Relaxed structures from a DFT study of an N vacancy near the interface of SiO2 on Si3N4

They can include metastable forms and reference structures, such as a clean host or a free molecule. Learned potentials proposed many of the starting structures, and made any amorphous part.

A periodic cell (H22N161O150Si194, net moment 1 μB), relaxed in HSE06:
527
Lattice="11.3 11.3 0 -11.3 11.3 0 0.0291 0.0511 25.4063" pbc="T T T"
O 6.283 10.142 0.139
Si 6.844 8.621 0.223
O -5.017 10.135 0.155
N 1.778 6.461 0.348
Si -4.44 8.62 0.253
Si -8.096 9.72 0.327
Si 3.199 9.726 0.302
O -0.805 10.584 0.328
O -2.296 17.182 0.338
N 1.777 17.778 0.349
O -2.307 5.893 0.363
N -0.592 7.86 0.436
O 10.459 10.58 0.372
N -0.601 19.173 0.438
Si -1.684 2.231 0.743
Si -1.682 13.544 0.688
O 4.987 5.906 0.764
N -7.12 8.356 0.829
N 4.172 8.357 0.783
O 4.996 17.209 0.796
N 1.665 9.259 0.88
O -0.239 14.254 0.94
N 1.659 20.573 0.893
O -0.237 2.93 0.982
Si 1.134 2.011 1.094
N -7.539 11.132 1.117
N 3.762 11.137 1.094
Si 1.135 13.337 1.064
Si -5.189 16.075 1.058
Si 6.125 16.081 1.089
N -3.025 3.072 1.317
Si 3.462 3.818 1.332
Si -5.807 10.897 1.304
Si 5.491 10.895 1.295
N -3.02 14.382 1.283
Si 3.469 15.137 1.335
Si -1.301 6.603 1.409
Si -1.312 17.908 1.394
N -5.047 12.325 1.632
N 6.256 12.314 1.651
O -8.756 13.829 1.696
O 2.533 13.857 1.694
N -6.227 14.798 1.718
N 5.076 14.801 1.727
N -4.679 7.955 1.836
N 6.598 7.952 1.803
N -2.049 12.166 1.825
Si -0.688 11.13 1.886
Si 10.608 11.116 1.928
N 9.258 12.167 1.911
N -0.114 5.484 1.998
Si 1.498 6.117 1.965
N -0.104 16.831 2.013
Si 1.521 17.445 1.972
Si -3.539 12.887 2.076
Si 7.756 12.881 2.121
N 0.658 12.198 2.22
N 0.661 0.873 2.261
N 2.696 4.953 2.339
Si 4.998 8.391 2.344
N 2.709 16.274 2.342
N -4.194 5.27 2.437
Si -6.272 8.404 2.389
N -4.212 16.56 2.406
Si 1.285 9.184 2.575
Si 1.304 20.497 2.595
Si -5.793 13.448 2.73
Si 5.496 13.446 2.734
Si -3.281 3.877 2.827
N -6.105 10.043 2.82
N 5.171 10.024 2.801
Si -3.279 15.184 2.787
N -2.154 7.099 2.894
H -1.047 9.059 2.942
N -0.332 9.772 2.854
Si -7.553 11.007 2.914
Si 3.734 11.008 2.89
Si -3.95 18.197 2.914
N -2.199 18.387 2.859
H -1.021 20.322 2.912
N -0.325 21.06 2.902
Si -3.906 6.911 2.953
N 1.441 7.53 3.07
N 1.49 18.851 3.075
H 3.579 6.824 3.341
N -4.232 13.841 3.413
N 7.044 13.841 3.434
Si -0.34 4.585 3.451
N 2.355 10.181 3.514
Si -0.344 15.966 3.473
H 3.627 18.177 3.498
N 4.349 7.415 3.605
N -8.927 10.173 3.555
N -7.001 12.557 3.647
N 4.286 12.553 3.641
N 0.865 3.401 3.745
N -1.821 3.815 3.748
N -6.888 7.473 3.707
N 0.843 14.755 3.749
N -1.831 15.178 3.726
Si 2.359 4.223 3.848
Si 0.679 13.02 3.828
Si 2.358 15.547 3.846
Si 0.716 1.673 3.883
H -1.607 13.168 4.085
H -1.583 1.656 4.243
N -0.861 12.6 4.447
Si -1.647 6.706 4.529
N 6.732 7.268 4.548
Si -1.701 18.085 4.511
N -0.75 1.234 4.622
N -0.155 5.962 4.629
N -4.459 7.36 4.58
N 2.398 5.653 4.731
Si 1.309 6.89 4.709
N 2.384 16.967 4.736
N -0.176 17.384 4.651
Si 1.342 18.246 4.722
N 1.932 12.459 4.894
N 3.387 3.496 5
N -9.336 12.403 4.956
N 3.419 14.832 4.981
N -2.844 5.545 5.125
Si 5.136 7.107 5.093
Si 1.848 10.735 5.086
Si -7.774 13.14 5.127
Si 3.503 13.168 5.107
Si -6.033 7.193 5.168
Si -9.379 10.679 5.17
H -3.885 13.761 5.222
H 7.376 13.801 5.214
N -2.808 16.865 5.19
Si -2.262 4.004 5.469
Si -2.249 15.308 5.452
Si 8.119 9.416 5.664
N 0.291 10.434 5.671
N -2.239 19.262 5.658
N -2.026 7.781 5.838
Si -1.031 11.636 5.789
Si -3.498 6.838 5.928
Si 10.388 11.498 5.924
Si 3.306 16.295 5.949
Si -3.566 18.127 5.908
N 0.397 21.596 5.861
Si 3.261 4.949 5.969
N 4.831 5.593 6.004
N -3.223 14.01 5.964
N 8.03 14.041 5.965
N 4.872 16.959 6.03
N 1.758 7.677 6.199
N 8.833 10.883 6.186
N 1.922 19.026 6.187
N -8.14 10.15 6.255
N 2.983 10.152 6.258
N -2.378 10.692 6.285
H -0.403 16.258 6.314
H -0.446 4.982 6.387
N 4.891 8.208 6.431
H -5.665 10.686 6.414
H 5.456 10.684 6.373
N -6.176 8.275 6.552
N -1.041 15.522 6.593
N -1.104 4.265 6.663
N -7.067 12.843 6.686
N 4.142 12.849 6.694
Si -7.874 8.53 6.789
Si 3.232 8.511 6.751
Si -1.991 9.089 6.886
Si -6.93 11.145 6.982
Si 4.211 11.138 6.973
N 7.274 9.33 7.263
N -0.564 12.178 7.321
N 2.227 5.145 7.367
N -4.278 6.547 7.404
Si 0.351 10.658 7.38
N 2.282 16.491 7.36
Si -5.537 16.572 7.424
Si 5.808 16.563 7.444
N -4.385 17.904 7.367
N -0.539 0.623 7.536
Si -3.795 13.817 7.565
Si 7.489 13.755 7.56
Si 0.537 21.774 7.586
Si 1.765 6.767 7.729
Si 6.129 8.168 7.713
Si 7.977 10.83 7.708
N 6.082 14.835 7.68
N -5.204 14.865 7.666
Si 1.877 18.131 7.708
N -3.571 9.165 7.761
Si -3.286 10.905 7.77
Si -4.933 8.135 7.865
N -0.53 9.292 7.947
N -4.451 12.2 7.936
N 6.83 12.154 7.951
Si -6.583 13.858 8.092
Si 4.68 13.855 8.098
Si -1.018 3.706 8.239
N -9.49 11.527 8.165
N 1.623 11.519 8.157
Si -0.999 15.12 8.219
N 0.619 3.072 8.271
N 3.096 7.684 8.296
N 0.615 14.471 8.314
N 3.223 18.997 8.308
N -2.294 2.572 8.441
Si 0.536 12.809 8.427
Si 0.65 1.417 8.469
N -2.341 14.062 8.519
Si 1.962 4.034 8.634
Si 1.977 15.4 8.631
N 4.198 10.847 8.694
N -6.959 10.873 8.707
N 4.857 5.549 8.827
N 0.536 6.932 8.943
N -7.995 14.403 8.881
N 3.281 14.424 8.895
N 4.928 16.854 8.863
N 0.628 18.427 8.875
N 8.918 10.899 9.134
N -2.385 11.189 9.202
Si 5.666 11.667 9.214
Si 0.234 8.6 9.301
Si -5.552 11.716 9.261
Si 0.568 20.116 9.281
Si 4.244 7.026 9.405
N 5.553 8.175 9.384
Si 2.587 10.973 9.442
Si 9.53 12.527 9.421
Si -6.964 7.033 9.452
N -5.642 8.16 9.479
Si -8.537 11.036 9.485
N -1.021 16.282 9.477
N -1.072 4.781 9.585
Si -1.879 12.8 9.597
H -6.064 16.309 9.595
H 5.288 16.288 9.62
N 5.084 13.146 9.71
N -6.152 13.198 9.721
H -1.942 16.569 9.777
N 1.686 9.547 9.868
N -0.126 1.122 9.984
N -9.281 9.584 10.001
N -0.204 12.593 9.984
N 1.725 16.24 10.12
Si 0.283 17.181 10.123
H -1.871 4.641 10.186
N 1.704 4.815 10.159
Si 0.226 5.708 10.198
N 6.466 10.621 10.252
N -4.778 10.672 10.323
Si -7.676 13.643 10.429
Si 3.564 13.608 10.416
Si 8.073 11.088 10.616
Si -3.194 11.191 10.698
N -8.808 12.347 10.709
N 2.409 12.305 10.673
Si 5.836 9.131 10.79
N 8.54 12.754 10.82
H -2.373 18.598 10.839
N -0.215 20.152 10.828
N -0.401 8.681 10.892
Si -5.384 9.161 10.855
N 3.845 6.511 11.009
H -2.503 7.033 11.037
N -2.842 12.895 10.994
N 3.889 17.818 11.044
Si 2.926 5.036 11.342
Si 2.925 16.361 11.339
Si 0.725 0.858 11.41
Si 0.658 12.176 11.378
Si 1.164 9.219 11.464
Si 1.337 20.576 11.523
N -7.6 14.816 11.714
N 3.657 14.806 11.7
Si -1.226 19.025 11.655
N -0.137 6.241 11.831
Si -1.329 7.532 11.764
N -0.089 17.696 11.758
O 7.018 8.721 11.869
O -4.196 8.768 11.929
N -6.767 9.185 11.942
N 4.454 9.179 11.877
N 8.703 10.716 12.189
Si 3.758 7.647 12.299
Si -7.476 7.65 12.339
N -10.255 10.718 12.336
N 0.942 10.686 12.271
N -2.547 10.785 12.258
N 2.031 8.021 12.398
Si 9.109 12.436 12.382
Si -2.195 12.503 12.506
N 2.115 19.349 12.466
N -0.494 1.582 12.578
N -0.492 12.921 12.602
O 2.234 5.429 12.77
O 2.205 16.737 12.759
Si 1.147 6.62 12.925
Si 7.423 9.915 12.948
O 5.627 16.037 12.937
O -5.667 16.053 12.928
Si 1.166 17.97 12.92
Si -3.817 9.959 13.014
N 6.089 11.054 12.976
N -5.169 11.079 13.051
Si 4.531 14.844 13.239
N -1.648 19.541 13.24
N -1.67 8.164 13.319
Si 4.613 10.246 13.28
Si -6.638 10.253 13.339
Si -6.749 14.859 13.26
H -1.105 8.985 13.505
O 3.266 11.12 13.499
O 8.039 12.96 13.517
O 5.402 13.532 13.539
H -1.143 20.393 13.464
O -7.968 11.156 13.581
O -5.869 13.563 13.607
N 4.683 7.071 13.724
O -3.238 12.97 13.685
N -6.6 7.049 13.764
Si 1.706 10.754 13.788
O -3.796 18.061 13.831
Si -5.256 5.955 13.919
O -3.815 6.752 13.895
Si -9.529 10.787 13.861
Si 6.528 12.448 13.87
Si -5.252 17.29 13.882
Si -4.765 12.467 13.97
Si 0.103 1.884 14.132
Si 0.138 13.203 14.14
O 1.159 3.098 14.215
O 1.202 14.404 14.207
Si -2.838 19.253 14.449
O 0.838 6.888 14.506
Si -2.865 7.945 14.523
O 0.836 18.225 14.501
O 3.595 3.747 14.602
N 7.582 9.431 14.598
O 0.951 11.886 14.618
O 3.617 15.039 14.61
O 1.503 9.438 14.671
N -3.694 9.452 14.659
O -10.355 11.898 14.651
O 1.569 20.764 14.728
N -6.408 9.541 14.912
N 4.868 9.563 14.866
O -1.081 2.125 15.18
Si 4.535 7.935 15.216
O -1.026 13.473 15.204
O -5.067 5.156 15.326
Si -6.748 7.915 15.252
O -5.064 16.504 15.297
Si 2.245 3.303 15.417
Si 1.537 8.03 15.442
O 6.455 11.842 15.391
Si 2.266 14.602 15.426
O -4.878 11.841 15.48
Si 1.56 19.336 15.46
Si -4.978 10.2 15.639
Si 6.316 10.208 15.58
O 3.063 7.646 15.79
O 3.076 18.918 15.817
O -2.127 19.056 15.885
O -2.173 7.763 15.968
O -5.64 7.393 16.341
O 5.637 7.421 16.316
O -8.861 13.195 16.252
O 2.437 13.186 16.254
O 1.545 4.379 16.46
O 1.557 15.68 16.462
Si -4.942 5.963 16.716
Si -4.945 17.3 16.692
Si -1.06 1.986 16.783
O -0.769 5.817 16.839
Si -1.039 13.299 16.801
O -0.773 17.102 16.819
O 0.842 8.244 16.875
O 0.859 19.546 16.893
Si -1.984 6.795 17.242
O -5.113 9.971 17.25
O 6.184 10.004 17.196
O 8.76 12.839 17.174
O -2.529 12.862 17.168
Si -1.968 18.118 17.192
O 0.101 0.988 17.272
O -3.452 6.092 17.341
O 0.102 12.271 17.273
O -3.453 17.452 17.304
Si 0.22 4.668 17.393
Si -9.595 12.216 17.375
Si 1.707 12.202 17.376
Si 0.233 15.978 17.396
O -0.732 3.382 17.479
O -9.318 10.594 17.492
O 1.975 10.579 17.49
O -0.694 14.676 17.531
O -5.786 16.432 17.723
O 5.492 16.423 17.746
Si 1.224 9.254 18.097
Si 1.243 20.567 18.106
O -6.599 14.105 18.389
O 4.703 14.095 18.391
Si -5.446 10.779 18.621
Si 5.854 10.776 18.589
Si -3.308 13.094 18.552
Si 7.988 13.091 18.557
O -4.002 14.557 18.6
O 7.296 14.554 18.603
O -1.615 18.845 18.612
O -1.633 7.512 18.665
O -0.204 9.695 18.731
O 4.398 11.465 18.743
O -4.446 12.009 18.713
O 6.848 12.008 18.716
O -9.018 12.885 18.734
O 2.282 12.871 18.736
Si -5.476 15.221 18.729
Si 5.821 15.212 18.744
O -0.181 21.014 18.742
O -6.9 11.474 18.757
O 0.587 5.052 18.903
O 0.608 16.405 18.893
Si 3.846 12.94 19.135
Si -7.455 12.951 19.137
O 2.09 8.396 19.194
O 2.114 19.718 19.206
Si -1.317 8.845 19.548
Si -1.306 20.156 19.533
O -2.234 12.79 19.71
O 9.062 12.799 19.718
O -2.735 9.572 19.785
O 8.573 9.578 19.762
O -5.258 9.844 19.937
O 6.05 9.825 19.892
O 3.818 6.551 20.21
O -5.557 15.937 20.166
O 5.753 15.933 20.181
O 3.842 17.869 20.217
Si 0.731 4.95 20.504
Si 2.489 7.46 20.476
Si 0.749 16.273 20.493
Si 2.513 18.776 20.485
O 1.836 3.796 20.745
O -7.375 13.4 20.685
O 3.929 13.4 20.681
O 1.85 15.111 20.72
Si 7.373 9.833 20.834
O 1.298 6.427 20.914
Si -3.927 9.839 20.864
O 1.32 17.743 20.921
O -0.698 20.047 21.05
Si 4.828 5.605 21.075
O -0.692 8.744 21.054
Si 4.843 16.913 21.084
Si -2.327 12.284 21.243
Si 8.966 12.28 21.246
O -0.651 4.524 21.295
O -0.637 15.842 21.274
Si 3.13 3.226 21.524
O -3.631 11.322 21.499
O 7.663 11.312 21.483
Si 3.139 14.538 21.509
O -1.063 11.356 21.618
O 10.236 11.356 21.613
O 2.858 8.442 21.722
O 2.877 19.751 21.738
O 3.998 4.525 21.96
O -5.513 6.535 21.988
O 5.774 6.533 21.969
O -4.037 8.708 22.019
O 7.261 8.7 21.986
O -2.334 13.704 22.024
O 8.952 13.691 22.045
O 4 15.836 21.959
Si -0.468 9.951 22.143
Si -0.463 21.254 22.139
O -10.185 10.258 22.369
O 1.107 10.257 22.372
Si -1.255 14.849 22.442
Si -1.266 3.534 22.466
O -8.648 13.749 22.834
O 2.659 13.764 22.818
Si -4.496 7.4 22.885
Si 6.797 7.398 22.857
O -0.028 2.663 23.011
Si -9.119 9.205 22.977
Si 2.173 9.198 22.965
O -0.015 13.986 22.991
O -3.222 6.475 23.285
O -3.229 17.777 23.264
O -1.178 9.453 23.503
O -1.167 20.778 23.511
Si 1.392 2.922 23.697
O -1.983 4.315 23.693
Si 1.403 14.246 23.679
O -1.98 15.626 23.666
O 1.445 15.925 23.746
O 1.431 4.601 23.756
O 1.264 8.141 23.798
O 1.26 19.454 23.806
O 3.651 6.525 23.999
O 3.668 17.844 24.022
O -8.094 9.824 24.082
O 3.2 9.831 24.059
Si -2.98 5.349 24.438
N -5.195 7.781 24.404
N 6.091 7.783 24.371
Si -2.981 16.65 24.414
Si 2.518 5.489 24.585
Si 2.526 16.808 24.589
H -1.769 13.112 24.722
H 9.529 13.077 24.784
O 1.476 1.879 24.936
O 1.493 13.201 24.914
O -4.384 4.745 25.026
O -4.388 16.046 25.001
Si -6.6 7.158 25.148
Si 4.688 7.152 25.112
Si -1.349 9.264 25.094
Si -1.363 20.571 25.096
O 3.328 4.221 25.192
O 3.333 15.539 25.195
O 8.417 8.877 25.332
Si 1.063 7.982 25.388
O -2.869 8.891 25.364
Si 1.056 19.297 25.395
